Relaxed surfaces of Y3Ge5 (P-62c)

Miller indices refer to the conventional cell with roughly a = 6.8 Å, c = 8.4 Å. A slab's termination, or an adsorbate's site, needn't be the most stable one. Unless it was free, the lattice is the bulk crystal's, which may come from another functional.

A (11-22) slab (40 Ge and 24 Y atoms), relaxed in r2SCAN with the first 26 atoms held:
64
Lattice="10.8329 0 0 0 11.9356 0 0 0 25.9341" pbc="T T F"
Ge 8.062 0 11.723
Ge 2.645 5.968 11.723
Ge 8.062 7.957 11.723
Ge 2.645 9.946 11.723
Y 4.993 0 12.161
Y 10.402 1.983 12.169
Y 4.986 3.985 12.169
Y 10.41 5.968 12.161
Y 4.986 7.951 12.169
Y 10.402 9.953 12.169
Ge 2.053 0.409 12.442
Ge 7.488 2.382 12.42
Ge 2.071 3.585 12.42
Ge 7.47 5.558 12.442
Ge 1.62 7.941 12.967
Ge 7.036 9.963 12.967
Ge 0.454 0 14.382
Ge 5.87 1.989 14.382
Ge 0.454 3.979 14.382
Ge 5.87 5.968 14.382
Y 8.218 0 14.819
Y 2.794 1.983 14.828
Y 8.211 3.985 14.828
Y 2.801 5.968 14.819
Y 8.211 7.951 14.828
Y 2.794 9.953 14.828
Ge 4.966 0.041 8.944
Ge 10.623 2.056 8.923
Ge 5.011 3.938 8.945
Ge 10.493 5.886 8.858
Ge 10.633 9.937 8.938
Ge 9.357 0.032 9.374
Ge 9.263 7.941 9.354
Y 7.107 1.99 9.576
Y 1.838 4.039 9.564
Y 7.162 5.854 9.625
Y 1.826 11.91 9.571
Ge 4.164 6.15 9.674
Y 1.714 7.924 9.723
Ge 4.156 9.767 9.668
Y 7.151 10.032 9.738
Ge 3.933 1.994 10.14
Ge 9.373 3.947 10.088
Ge 10.647 6.298 15.075
Ge 5.235 8.31 15.081
Ge 10.691 9.58 15.103
Ge 5.251 11.592 15.088
Ge 3.783 3.966 16.93
Ge 9.164 2.011 16.959
Ge 3.637 8.052 17.129
Y 0.57 0.116 17.206
Ge 3.609 11.828 17.152
Y 5.901 1.921 17.264
Y 0.602 3.99 17.263
Ge 9.194 5.926 17.325
Y 5.92 6.007 17.268
Ge 9.309 9.96 17.345
Y 0.625 7.846 17.371
Y 5.986 9.962 17.405
Ge 2.665 2.017 18.007
Ge 7.905 3.932 18.024
Ge 2.78 5.916 18.042
Ge 8.082 0.051 18.082
Ge 8.027 7.954 18.07

A (10-10) slab (20 Ge and 12 Y atoms), relaxed in r2SCAN:
32
Lattice="6.891 0 0 0 8.3586 0 0 0 26.0327" pbc="T T F"
Ge 4.529 6.269 7.824
Ge 4.438 2.09 7.873
Ge 0.149 6.269 7.858
Y 2.363 4.26 8.23
Y 2.363 8.278 8.23
Ge 0.944 2.09 9.613
Y 5.706 0.057 9.886
Y 5.706 4.122 9.886
Ge 3.396 2.09 10.071
Ge 3.513 6.269 10.136
Ge 0.911 6.269 10.299
Ge 5.308 6.269 11.937
Ge 0.015 2.09 12.014
Y 2.246 4.189 12.033
Y 2.246 8.349 12.033
Ge 4.386 2.09 12.349
Ge 0.941 6.269 13.684
Y 5.691 0.009 13.999
Y 5.691 4.17 13.999
Ge 3.46 6.269 14.019
Ge 1.862 2.09 14.096
Ge 4.357 2.09 15.734
Ge 0.068 2.09 15.897
Ge 6.842 6.269 15.962
Y 2.26 4.236 16.146
Y 2.26 8.301 16.146
Ge 4.389 6.269 16.42
Y 5.809 0.081 17.803
Y 5.809 4.099 17.803
Ge 1.083 2.09 18.209
Ge 3.594 2.09 18.175
Ge 0.993 6.269 18.159

A (11-22) slab (40 Ge and 24 Y atoms), relaxed in r2SCAN with the first 22 atoms held:
64
Lattice="10.8329 0 0 0 11.9356 0 0 0 25.4087" pbc="T T F"
Ge 8.062 0 11.723
Ge 2.645 5.968 11.723
Ge 8.062 7.957 11.723
Ge 2.645 9.946 11.723
Y 4.993 0 12.161
Y 10.402 1.983 12.169
Y 4.986 3.985 12.169
Y 10.41 5.968 12.161
Y 4.986 7.951 12.169
Y 10.402 9.953 12.169
Ge 2.053 0.409 12.442
Ge 7.488 2.382 12.42
Ge 2.071 3.585 12.42
Ge 7.47 5.558 12.442
Ge 1.62 7.941 12.967
Ge 7.036 9.963 12.967
Ge 0.454 0 14.382
Ge 5.87 1.989 14.382
Ge 0.454 3.979 14.382
Ge 5.87 5.968 14.382
Y 8.218 0 14.819
Y 2.801 5.968 14.819
Ge 5.023 0.097 8.82
Ge 10.439 5.871 8.82
Ge 10.534 2.071 8.866
Ge 5.117 3.897 8.866
Ge 5.215 7.96 8.867
Ge 10.632 9.944 8.867
Ge 9.373 0.011 9.451
Ge 3.957 5.957 9.451
Ge 9.381 7.952 9.514
Ge 3.964 9.952 9.514
Y 1.763 0.039 9.568
Y 7.166 1.979 9.576
Y 1.749 3.989 9.576
Y 7.179 5.929 9.568
Y 1.735 7.928 9.72
Y 7.152 9.976 9.72
Ge 3.944 2.008 10.136
Ge 9.361 3.96 10.136
Y 2.841 1.939 14.835
Y 8.258 4.029 14.835
Y 8.206 7.915 14.826
Y 2.789 9.988 14.826
Ge 10.652 6.283 15.104
Ge 5.278 8.315 15.126
Ge 10.695 9.588 15.126
Ge 5.236 11.62 15.104
Ge 9.174 2.026 17.004
Ge 3.758 3.942 17.004
Y 0.495 0.059 17.206
Y 5.911 5.909 17.206
Ge 9.024 6.092 17.21
Ge 3.681 8.064 17.191
Ge 9.097 9.84 17.191
Ge 3.608 11.812 17.21
Y 5.943 1.923 17.268
Y 0.526 4.044 17.268
Y 0.61 7.862 17.368
Y 6.026 10.041 17.368
Ge 8.152 0.041 18.012
Ge 2.564 1.993 17.962
Ge 7.98 3.975 17.962
Ge 2.735 5.927 18.012

A (21-32) slab (60 Ge and 36 Y atoms), relaxed in r2SCAN with the first 36 atoms held:
96
Lattice="10.8329 0 0 -2.0659 15.9857 0 0 0 26.9321" pbc="T T F"
Ge 1.746 2.121 11.342
Y 1.887 7.374 11.291
Y 0.854 15.366 11.291
Ge 4.963 7.675 11.62
Y 5.112 2.644 11.944
Y 4.079 10.637 11.944
Ge 1.164 10.172 12.023
Ge 3.338 14.011 12.135
Ge 8.188 2.936 12.282
Y 7.311 5.899 12.617
Y 6.278 13.892 12.617
Ge 7.162 0.611 12.687
Ge 4.371 5.406 12.679
Ge 6.58 9.274 12.823
Ge -0.454 6.19 12.943
Ge -1.487 14.183 12.943
Y 10.528 1.149 13.276
Y 9.495 9.142 13.276
Ge 8.321 11.882 13.327
Ge 2.771 1.451 13.605
Y 1.887 4.413 13.929
Y 0.854 12.406 13.929
Ge 9.805 3.948 14.008
Ge 1.146 7.786 14.12
Ge 3.93 12.697 14.267
Y 4.086 7.667 14.602
Y 3.053 15.66 14.602
Ge 2.905 10.373 14.672
Ge 0.113 15.168 14.664
Ge 4.389 3.049 14.808
Ge 7.155 7.958 14.928
Ge 6.122 15.951 14.928
Y 7.303 2.918 15.261
Ge 6.129 5.658 15.312
Y 6.27 10.911 15.261
Ge 9.346 11.212 15.59
Ge 0.247 4.182 7.554
Ge -1.014 9.898 8.012
Y -0.317 7.048 8.139
Y -1.289 15.22 8.213
Ge 1.567 15.621 8.235
Ge 0.025 1.996 8.643
Ge 0.934 13.26 8.638
Y 2.913 2.428 8.716
Ge 5.842 2.737 8.673
Ge 2.021 5.44 8.805
Y 1.817 10.449 8.859
Ge 4.804 10.833 8.86
Ge 7.976 6.053 9.084
Ge 4.127 8.503 9.303
Ge 7.071 14.002 9.309
Y 4.009 13.602 9.351
Y 5.015 5.615 9.525
Ge 5.393 0.521 9.789
Y 7.253 8.943 9.875
Y 8.334 0.922 9.955
Ge 7.456 3.87 10.081
Ge -0.594 9.342 10.348
Ge 6.494 11.77 10.457
Y -1.394 12.206 10.484
Y -0.359 4.164 10.662
Ge 9.497 7.041 10.865
Ge 8.626 15.341 10.888
Ge 2.74 4.414 10.989
Ge 1.642 12.465 10.986
Y 9.484 6.291 15.868
Y 8.431 14.205 15.854
Ge 9.837 1.506 16.128
Ge 1.836 6.523 16.185
Y 1.978 1.502 16.636
Ge 0.749 4.288 16.647
Y 0.914 9.519 16.667
Ge 0.128 12.655 16.77
Ge 3.903 9.806 16.998
Ge 4.938 1.783 17.079
Y 3.084 12.651 17.169
Y 4.026 4.698 17.265
Ge 6.027 13.042 17.478
Ge 2.232 15.441 17.532
Ge 7.03 5.077 17.705
Y 6.354 7.947 17.706
Y 5.388 15.956 17.749
Ge 3.286 7.635 17.983
Ge 9.277 8.344 18.09
Ge 10.497 0.355 18.356
Ge 5.686 10.748 18.439
Y 8.599 11.25 18.368
Ge 6.685 2.766 18.466
Y 9.596 3.252 18.506
Ge 1.724 3.658 18.862
Ge 7.753 14.026 18.946
Y -0.157 14.42 18.919
Y 0.807 6.468 18.969
Ge 0.765 11.604 19.037
Ge 8.757 6.126 19.122
Ge 0.166 9.304 19.692

A (21-32) slab (60 Ge and 36 Y atoms), relaxed in r2SCAN with the first 37 atoms held:
96
Lattice="10.8329 0 0 -2.0659 15.9857 0 0 0 27.4002" pbc="T T F"
Y 5.112 2.644 11.62
Y 4.079 10.637 11.62
Ge 1.164 10.172 11.699
Ge 3.338 14.011 11.81
Ge 8.188 2.936 11.957
Y 7.311 5.899 12.292
Y 6.278 13.892 12.292
Ge 7.162 0.611 12.363
Ge 4.371 5.406 12.355
Ge 6.58 9.274 12.499
Ge -0.454 6.19 12.619
Ge -1.487 14.183 12.619
Y 10.528 1.149 12.952
Y 9.495 9.142 12.952
Ge 8.321 11.882 13.003
Ge 2.771 1.451 13.281
Y 1.887 4.413 13.605
Y 0.854 12.406 13.605
Ge 9.805 3.948 13.684
Ge 1.146 7.786 13.795
Ge 3.93 12.697 13.942
Y 4.086 7.667 14.277
Ge 2.905 10.373 14.348
Ge 0.113 15.168 14.34
Y 3.053 15.66 14.277
Ge 4.389 3.049 14.484
Ge 7.155 7.958 14.604
Ge 6.122 15.951 14.604
Y 7.303 2.918 14.937
Y 6.27 10.911 14.937
Ge 6.129 5.658 14.988
Ge 9.346 11.212 15.266
Y 9.495 6.181 15.59
Y 8.462 14.174 15.59
Ge 5.547 13.709 15.669
Ge 9.787 1.562 15.78
Ge 1.738 6.473 15.927
Y -1.216 15.046 7.837
Ge 1.622 15.494 7.874
Ge 0.985 13.114 8.336
Y 2.954 2.333 8.452
Ge 5.844 2.732 8.522
Ge 1.979 5.239 8.56
Ge 4.859 10.809 8.556
Ge 0.109 1.679 8.693
Y 1.959 10.387 8.663
Ge 4.24 8.434 8.889
Y 4.043 13.565 9.043
Ge 7.088 13.981 8.958
Y 4.915 5.527 9.19
Ge 5.372 0.45 9.496
Y 8.293 0.961 9.668
Ge 7.483 4.063 9.766
Y 7.245 8.929 9.763
Ge -0.515 9.343 9.819
Ge 6.548 11.771 10.152
Y -0.326 4.145 10.306
Y -1.331 12.203 10.307
Ge 9.511 7.045 10.408
Ge 8.633 15.383 10.494
Ge 2.701 4.343 10.708
Ge 1.68 12.459 10.714
Y 1.841 7.329 10.833
Ge 1.649 2.068 11.032
Y 0.818 15.359 10.966
Ge 4.891 7.686 11.289
Y 1.911 1.487 16.231
Ge 0.748 4.195 16.379
Y 0.906 9.493 16.388
Ge 5.012 1.784 16.55
Ge 0.112 12.705 16.532
Ge 3.841 9.763 16.688
Y 4.083 4.663 16.899
Ge 2.023 15.484 17.005
Y 3.162 12.669 17.146
Ge 7.269 4.934 17.175
Y 6.299 7.852 17.422
Y 5.182 15.969 17.569
Ge 9.217 8.261 17.726
Ge 3.264 7.493 17.766
Ge 10.267 0.147 17.952
Ge 5.692 10.665 18.045
Y 8.59 11.072 18.023
Ge 6.335 13.053 17.958
Y 9.521 3.191 18.183
Ge 6.492 2.87 18.325
Ge 1.745 3.687 18.72
Y 0.675 6.51 18.754
Ge 0.662 11.595 18.776
Y 0.012 14.539 18.827
Ge 8.557 6.129 18.911
Ge 1.128 1.328 19.308
Y 4.006 1.686 19.289
Ge 2.924 14.954 19.287
Ge -0.018 9.322 19.386
Ge 3.304 5.51 19.625

A (11-21) slab (40 Ge and 24 Y atoms), relaxed in r2SCAN with the first 24 atoms held:
64
Lattice="10.8329 0 0 4.2577 9.9612 0 0 0 27.2073" pbc="T T F"
Y 11.138 2.577 11.332
Y 8.946 5.905 11.321
Y 6.747 9.229 11.332
Ge 9.687 8.758 11.491
Ge 5.87 6.258 11.594
Ge 14.511 9.579 11.594
Ge 8.654 1.416 12.428
Ge 6.895 4.061 12.454
Y 5.714 1.396 12.924
Y 3.529 4.706 12.924
Y 12.171 8.034 12.914
Ge 4.253 7.594 13.084
Ge 2.645 1.746 13.186
Ge 11.287 5.067 13.186
Ge 9.669 6.873 14.047
Ge 7.928 9.529 14.021
Y 0.305 0.201 14.507
Y 8.939 3.525 14.517
Y 6.754 6.834 14.517
Ge 11.879 3.054 14.677
Ge 8.062 0.554 14.779
Ge 5.87 3.875 14.779
Ge 4.27 5.674 15.614
Ge 13.345 8.318 15.64
Ge 5.401 1.184 7.684
Ge 12.091 7.871 7.771
Y 2.541 1.704 8.24
Ge 10.392 2.139 8.202
Y 11.119 5.029 8.234
Ge 8.242 5.431 8.259
Y 9.167 8.303 8.332
Ge 3.101 4.487 8.62
Ge 6.575 6.942 9.222
Ge 0.305 0.041 9.273
Y 7.98 0.445 9.517
Ge 8.73 3.379 9.612
Y 5.773 3.814 9.644
Y 3.576 7.156 9.722
Ge 4.996 0.9 10.083
Ge 11.372 7.453 10.07
Ge 12.396 5.25 10.833
Ge 3.248 2.631 10.863
Y 3.623 2.31 16.028
Y 12.153 5.647 16.077
Y 10.015 8.939 16.133
Ge 9.087 6.013 16.339
Ge 6.881 9.238 16.322
Ge 1.083 1.134 17.188
Ge 10.03 3.797 17.202
Y 6.847 4.322 17.68
Y 4.564 7.844 17.72
Ge 5.921 1.474 17.846
Y 8.947 1.094 17.89
Ge 7.484 7.256 17.893
Ge 12.354 8.149 18.04
Ge 3.926 4.913 18.08
Y 3.437 0.002 19.031
Y 10.036 6.415 19.071
Ge 4.261 2.765 19.226
Y 12.094 3.196 19.253
Ge 12.929 6.071 19.265
Ge 10.663 9.437 19.324
Ge 0.555 0.266 19.492
Ge 9.116 3.671 19.539

A (10-11) slab (30 Ge and 18 Y atoms), relaxed in r2SCAN with the first 18 atoms held:
48
Lattice="6.891 0 0 3.4455 10.2704 0 0 0 29.4792" pbc="T T F"
Ge 8.503 9.65 12.115
Y 2.289 6.803 12.507
Ge 1.612 3.956 12.898
Y 2.301 1.086 13.322
Ge 4.376 8.741 13.388
Ge 6.891 8.503 13.721
Y 5.746 5.651 14.121
Ge 4.348 3.019 14.211
Ge 6.891 2.79 14.531
Y 9.18 10.204 14.935
Ge 3.446 7.347 15.34
Ge 7.794 7.119 15.66
Y 2.301 4.487 15.75
Ge 3.446 1.634 16.15
Ge 0.931 1.396 16.483
Y 5.746 9.052 16.549
Ge 5.057 6.182 16.972
Y 5.735 3.335 17.364
Y 5.751 10.208 7.99
Ge 6.904 7.444 8.112
Ge 4.494 7.658 8.052
Ge 4.513 1.817 8.483
Ge 7.028 1.854 8.638
Y 5.696 4.744 8.724
Y 9.126 9.231 9.178
Ge 3.168 6.204 9.566
Y 2.311 3.372 10.116
Ge 3.472 0.673 10.571
Ge 0.921 0.397 10.711
Y 5.77 7.927 10.952
Ge 7.026 5.21 11.224
Ge 4.475 4.999 11.488
Y 5.797 2.304 11.696
Ge 4.963 0.45 17.787
Y 9.25 7.878 18.141
Ge 7.809 5.313 18.257
Ge 3.433 4.976 18.541
Y 2.368 2.164 18.984
Ge 4.43 9.693 19.214
Ge 6.901 9.744 19.65
Y 5.672 6.722 19.823
Ge 6.927 3.768 20.058
Y 5.875 1.023 20.583
Ge 4.469 3.75 20.553
Ge 8 8.156 21.12
Ge 3.529 8.269 21.122
Y 2.254 5.472 21.195
Ge 1.134 2.852 21.987

A (11-20) slab (30 Ge and 18 Y atoms), relaxed in r2SCAN with the first 16 atoms held:
48
Lattice="8.3586 0 0 0 11.9356 0 0 0 24.7338" pbc="T T F"
Ge 2.09 2.382 11.096
Ge 2.09 5.558 11.124
Ge 6.269 6.377 11.124
Ge 6.269 9.553 11.096
Ge 6.269 1.973 11.805
Ge 2.09 9.963 11.805
Y 0 0 12.482
Y 4.179 0 12.482
Y 0 3.985 12.494
Y 4.179 3.985 12.494
Y 0 7.951 12.494
Y 4.179 7.951 12.494
Ge 2.09 1.989 13.638
Ge 2.09 5.968 13.638
Ge 6.269 5.968 13.638
Ge 6.269 9.946 13.638
Ge 2.09 0.129 7.748
Ge 6.269 11.807 7.748
Ge 6.269 4.04 7.769
Ge 2.09 7.895 7.769
Y 4.296 1.94 8.929
Y 8.242 1.94 8.929
Ge 2.09 3.902 8.863
Ge 6.269 8.034 8.863
Y 0.116 9.996 8.929
Y 4.063 9.996 8.929
Y 0 5.968 8.962
Y 4.179 5.968 8.962
Ge 2.09 0.034 10.183
Ge 6.269 3.984 10.207
Ge 2.09 7.952 10.207
Ge 6.269 11.901 10.183
Ge 6.269 0.387 14.59
Ge 6.269 3.574 14.561
Ge 2.09 8.361 14.561
Ge 2.09 11.548 14.59
Ge 2.09 3.968 15.182
Ge 6.269 7.967 15.182
Y 0 5.968 15.897
Y 4.179 5.968 15.897
Y 4.212 1.956 16.041
Y 8.326 1.956 16.041
Y 0.032 9.98 16.041
Y 4.147 9.98 16.041
Ge 2.09 0.091 17.034
Ge 6.269 4.12 17.015
Ge 2.09 7.815 17.015
Ge 6.269 11.844 17.034

A (21-31) slab (50 Ge and 30 Y atoms), relaxed in r2SCAN with the first 29 atoms held:
80
Lattice="10.8329 0 0 -0.1258 14.5709 0 0 0 26.4696" pbc="T T F"
Ge 10.254 1.194 11.198
Ge 5.429 0.371 11.277
Y 3.529 6.45 11.384
Ge 7.928 11.397 11.399
Ge 8.654 3.131 11.619
Ge 0.454 6.859 11.561
Y 4.562 12.12 11.735
Ge 1.487 12.525 11.924
Ge 9.669 8.81 12.005
Y 5.714 3.22 12.107
Ge 2.645 3.619 12.286
Y 6.754 8.875 12.473
Y 7.787 14.546 12.824
Ge 10.702 14.153 13.086
Y 8.939 5.645 13.196
Ge 2.512 10.569 13.244
Ge 5.87 6.044 13.375
Ge 1.046 5.221 13.455
Ge 3.671 1.676 13.577
Y 9.979 11.3 13.562
Ge 6.903 11.71 13.738
Ge 4.27 7.982 13.797
Y 0.305 2.4 13.913
Ge 8.062 2.804 14.101
Ge 5.286 13.661 14.183
Y 1.331 8.071 14.285
Ge 9.095 8.47 14.464
Y 2.371 13.726 14.65
Y 3.529 4.825 15.001
Ge 7.576 13.312 7.823
Y 4.714 13.706 8.395
Y 5.68 4.784 8.66
Ge 0.159 1.287 8.88
Y 6.688 10.581 8.916
Ge 3.816 10.919 8.874
Ge 8.462 4.409 9.143
Y 7.967 1.474 9.198
Ge 4.966 1.931 9.206
Ge 1.226 6.898 9.256
Ge 5.888 7.626 9.311
Ge 9.515 10.122 9.517
Ge 2.16 12.632 9.473
Y 9.016 7.234 9.609
Ge 3.322 3.718 9.879
Y 9.998 13.03 9.865
Ge 6.972 13.348 10.191
Y 0.34 4.048 10.26
Ge 4.394 9.234 10.641
Y 1.398 9.679 10.553
Y 2.458 0.818 10.889
Ge 6.787 5.949 11.049
Y 4.578 10.521 15.4
Ge 1.519 10.893 15.508
Ge 8.957 0.959 15.552
Ge 7.504 10.042 15.603
Ge 10.096 6.427 15.728
Y 5.762 1.557 15.776
Ge 2.551 1.944 15.836
Ge 10.718 12.791 16.003
Y 6.808 7.138 16.094
Ge 3.86 7.727 16.339
Ge 1.005 3.902 16.361
Y 7.764 12.826 16.686
Ge 4.818 13.405 16.74
Ge 5.875 4.426 16.826
Y 8.905 3.948 17.003
Y 10.042 9.709 17.114
Ge 2.166 9.255 17.307
Y 0.238 0.787 17.623
Ge 3.286 0.4 17.683
Ge 8.015 1.099 17.918
Y 1.248 6.366 17.913
Ge 4.236 5.944 17.976
Ge 9.133 6.972 17.974
Y 2.326 12.134 18.077
Ge 5.291 11.536 18.161
Y 3.417 3.205 18.4
Ge 10.235 12.421 18.435
Ge 6.35 2.715 18.634
Ge 0.519 3.548 18.799

A (21-30) slab (50 Ge and 30 Y atoms), relaxed in r2SCAN with the first 32 atoms held:
80
Lattice="8.3586 0 0 0 18.232 0 0 0 27.497" pbc="T T F"
Y 0 3.033 11.581
Y 4.179 3.033 11.581
Ge 2.09 9.116 11.576
Ge 6.269 15.265 12.034
Ge 6.269 10.854 12.161
Ge 6.269 5.209 12.328
Y 0 17.371 12.331
Y 4.179 17.371 12.331
Ge 6.269 7.741 12.789
Ge 2.09 11.39 12.78
Ge 2.09 6.936 12.944
Ge 2.09 1.302 13.08
Ge 6.269 1.302 13.08
Y 0 13.456 13.073
Y 4.179 13.456 13.073
Ge 2.09 3.812 13.516
Y 0 9.544 13.837
Y 4.179 9.544 13.837
Ge 2.09 15.627 13.832
Ge 6.269 3.544 14.29
Ge 6.269 17.365 14.417
Y 0 5.65 14.586
Y 4.179 5.65 14.586
Ge 6.269 11.721 14.584
Ge 6.269 14.252 15.045
Ge 2.09 17.901 15.036
Ge 2.09 13.448 15.199
Y 0 1.735 15.328
Y 4.179 1.735 15.328
Ge 2.09 7.814 15.336
Ge 6.269 7.814 15.336
Ge 2.09 10.324 15.772
Ge 6.269 16.627 7.678
Ge 2.09 12.689 8.382
Ge 6.269 12.469 8.456
Y 4.226 0.35 8.681
Y 8.312 0.35 8.681
Ge 2.09 16.659 8.879
Ge 2.09 2.55 9.123
Ge 2.09 8.61 9.199
Y 4.298 14.704 9.208
Y 8.239 14.704 9.208
Ge 6.269 4.716 9.964
Y 0.092 10.867 9.954
Y 4.088 10.867 9.954
Ge 6.269 16.902 10.125
Ge 6.269 8.866 10.287
Ge 6.269 1.209 10.529
Ge 2.09 4.711 10.531
Ge 2.09 0.573 10.689
Y 0.041 6.872 10.749
Y 4.138 6.872 10.749
Ge 2.09 12.998 10.791
Ge 6.269 12.979 10.83
Ge 2.09 15.421 11.305
Ge 2.09 3.961 16.103
Y 0.009 15.986 16.135
Y 4.17 15.986 16.135
Ge 6.269 10.075 16.463
Ge 6.269 5.603 16.681
Ge 6.269 18.201 16.772
Y 0.047 12.184 16.926
Y 4.132 12.184 16.926
Ge 6.269 2.456 17.343
Ge 2.09 6.183 17.278
Ge 2.09 1.822 17.437
Y 0.009 8.264 17.547
Y 4.171 8.264 17.547
Ge 6.269 14.185 17.625
Ge 2.09 14.325 17.659
Ge 2.09 16.908 17.964
Ge 2.09 10.31 18.291
Y 4.196 4.325 18.45
Y 8.342 4.325 18.45
Ge 6.269 16.474 18.585
Y 4.24 0.535 18.994
Y 8.297 0.535 18.994
Ge 6.269 6.643 18.967
Ge 6.269 2.535 19.823
Ge 2.09 2.568 19.806
